Relaxed crystal structures

Tl2Pt3S4 (C2/m), relaxed in r2SCAN+rVV10:
{"group": "C2/m", "cell": {"a": 6.262, "b": 11.052, "c": 6.26, "beta": 112.78}, "sites": [["Pt", "2b", 0, 0.5, 0], ["Pt", "4e", 0.25, 0.25, 0], ["S", "8j", 0.1011, 0.3353, 0.2579], ["Tl", "4i", 0.1425, 0, 0.2864]]}

Tl2Pt3S4 (Immm), relaxed in r2SCAN+rVV10:
{"group": "Immm", "cell": {"a": 3.512, "b": 6.393, "c": 16.504}, "sites": [["Pt", "2a", 0, 0, 0], ["Pt", "4i", 0, 0, 0.4086], ["S", "8l", 0, 0.2581, 0.0995], ["Tl", "4j", 0.5, 0, 0.2218]]}

Tl2Pt3Se4 (Immm), relaxed in r2SCAN+rVV10:
{"group": "Immm", "cell": {"a": 3.658, "b": 6.758, "c": 16.756}, "sites": [["Pt", "2a", 0, 0, 0], ["Pt", "4i", 0, 0, 0.4084], ["Se", "8l", 0, 0.2573, 0.1025], ["Tl", "4j", 0.5, 0, 0.2269]]}

Tl2Pt3Se4 (Cmmm), relaxed in r2SCAN+rVV10:
{"group": "Cmmm", "cell": {"a": 6.766, "b": 16.459, "c": 3.685}, "sites": [["Tl", "4i", 0, 0.274, 0], ["Pt", "2c", 0.5, 0, 0.5], ["Pt", "4i", 0, 0.0918, 0], ["Se", "8q", 0.2419, 0.104, 0.5]]}

Tl2Pt3S4 (P42/m), relaxed in r2SCAN+rVV10:
{"group": "P4_2/m", "cell": {"a": 7.917, "c": 6.302}, "sites": [["Pt", "2d", 0, 0.5, 0.5], ["Pt", "4j", 0.0944, 0.1884, 0], ["S", "8k", 0.2946, 0.0896, 0.2419], ["Tl", "4j", 0.7019, 0.508, 0]]}

Tl2Pt3S4 (P2/m), relaxed in r2SCAN+rVV10:
{"group": "P2/m", "cell": {"a": 7.582, "b": 6.346, "c": 8.03, "beta": 98.29}, "sites": [["Tl", "2m", 0.1717, 0, 0.4147], ["Tl", "2n", 0.0805, 0.5, 0.3066], ["Pt", "1a", 0, 0, 0], ["Pt", "1h", 0.5, 0.5, 0.5], ["Pt", "2m", 0.4373, 0, 0.1863], ["Pt", "2n", 0.3007, 0.5, 0.8708], ["S", "4o", 0.2279, 0.2465, 0.0616], ["S", "4o", 0.3778, 0.2591, 0.6752]]}

Tl2Pt3Se4 (P2/m), relaxed in r2SCAN+rVV10:
{"group": "P2/m", "cell": {"a": 7.537, "b": 6.706, "c": 8.415, "beta": 98.6}, "sites": [["Tl", "2m", 0.1411, 0, 0.3733], ["Tl", "2n", 0.0868, 0.5, 0.3124], ["Pt", "1a", 0, 0, 0], ["Pt", "1h", 0.5, 0.5, 0.5], ["Pt", "2m", 0.4539, 0, 0.1943], ["Pt", "2n", 0.2987, 0.5, 0.8645], ["Se", "4o", 0.2376, 0.2493, 0.0646], ["Se", "4o", 0.3545, 0.2572, 0.6611]]}

Tl2Pt3Se2S2 (P2/m), relaxed in r2SCAN+rVV10:
{"group": "P2/m", "cell": {"a": 7.435, "b": 6.526, "c": 8.323, "beta": 98.39}, "sites": [["Tl", "2m", 0.1443, 0, 0.3787], ["Tl", "2n", 0.0953, 0.5, 0.304], ["Pt", "1a", 0, 0, 0], ["Pt", "1h", 0.5, 0.5, 0.5], ["Pt", "2m", 0.4406, 0, 0.1813], ["Pt", "2n", 0.2929, 0.5, 0.8764], ["S", "4o", 0.2292, 0.2456, 0.0612], ["Se", "4o", 0.359, 0.2553, 0.672]]}

Tl2Pt3SeS3 (P-1), relaxed in r2SCAN+rVV10:
{"group": "P-1", "cell": {"a": 7.54, "b": 6.436, "c": 8.147, "alpha": 89.04, "beta": 98.17, "gamma": 90.78}, "sites": [["Tl", "2i", 0.1619, 0.9678, 0.4016], ["Tl", "2i", 0.0827, 0.4882, 0.3058], ["Pt", "1a", 0, 0, 0], ["Pt", "1h", 0.5, 0.5, 0.5], ["Pt", "2i", 0.4371, 0.0116, 0.1844], ["Pt", "2i", 0.2972, 0.5037, 0.8748], ["S", "2i", 0.223, 0.2513, 0.0643], ["S", "2i", 0.2317, 0.7601, 0.0609], ["Se", "2i", 0.3588, 0.2469, 0.6738], ["S", "2i", 0.3812, 0.7325, 0.6757]]}

Tl2Pt3SeS3 (Cm), relaxed in r2SCAN+rVV10:
{"group": "Cm", "cell": {"a": 17.768, "b": 3.547, "c": 6.485, "beta": 111.02}, "sites": [["Pt", "2a", 0, 0, 0], ["Pt", "2a", 0.0941, 0.5, 0.5759], ["Pt", "2a", 0.9114, 0.5, 0.4104], ["Se", "2a", 0.1067, 0, 0.8451], ["S", "2a", 0.0997, 0, 0.3471], ["S", "2a", 0.904, 0, 0.6421], ["S", "2a", 0.9018, 0, 0.1623], ["Tl", "2a", 0.229, 0.5, 0.2463], ["Tl", "2a", 0.7838, 0.5, 0.7827]]}

Tl2Pt3SeS3 (Pm), relaxed in r2SCAN+rVV10:
{"group": "Pm", "cell": {"a": 8.756, "b": 3.556, "c": 6.505, "beta": 110.23}, "sites": [["Pt", "1a", 0, 0, 0], ["Pt", "1b", 0.1885, 0.5, 0.5712], ["Pt", "1b", 0.8236, 0.5, 0.4158], ["Se", "1a", 0.2152, 0, 0.8397], ["S", "1a", 0.2002, 0, 0.3429], ["S", "1a", 0.806, 0, 0.6459], ["S", "1a", 0.8031, 0, 0.1683], ["Tl", "1b", 0.452, 0.5, 0.2372], ["Tl", "1b", 0.5703, 0.5, 0.7915]]}
